Relaxed crystal structures

Pr3Ni13B2 (P6/mmm), relaxed in r2SCAN:
{"group": "P6/mmm", "cell": {"a": 5.02, "c": 10.836}, "sites": [["Pr", "1a", 0, 0, 0], ["Pr", "2e", 0, 0, 0.3276], ["Ni", "3g", 0.5, 0, 0.5], ["Ni", "4h", "1/3", "2/3", 0.3196], ["Ni", "6i", 0.5, 0, 0.1326], ["B", "2c", "1/3", "2/3", 0]]}

Co5SiB2 (I4/mcm), relaxed in r2SCAN:
{"group": "I4/mcm", "cell": {"a": 5.504, "c": 9.757}, "sites": [["Co", "4c", 0, 0, 0], ["Co", "16l", 0.1624, 0.6624, 0.137], ["Si", "4a", 0, 0, 0.25], ["B", "8h", 0.3727, 0.8727, 0]]}

IrB2 (C2/m), relaxed in r2SCAN:
{"group": "C2/m", "cell": {"a": 5.045, "b": 3.081, "c": 3.991, "beta": 115.21}, "sites": [["Ir", "2a", 0, 0, 0], ["B", "4i", 0.7956, 0, 0.4074]]}

IrB2 (C2/m), relaxed in r2SCAN:
{"group": "C2/m", "cell": {"a": 5.43, "b": 2.883, "c": 4.017, "beta": 116.51}, "sites": [["Ir", "2a", 0, 0, 0], ["B", "4i", 0.1888, 0, 0.5955]]}
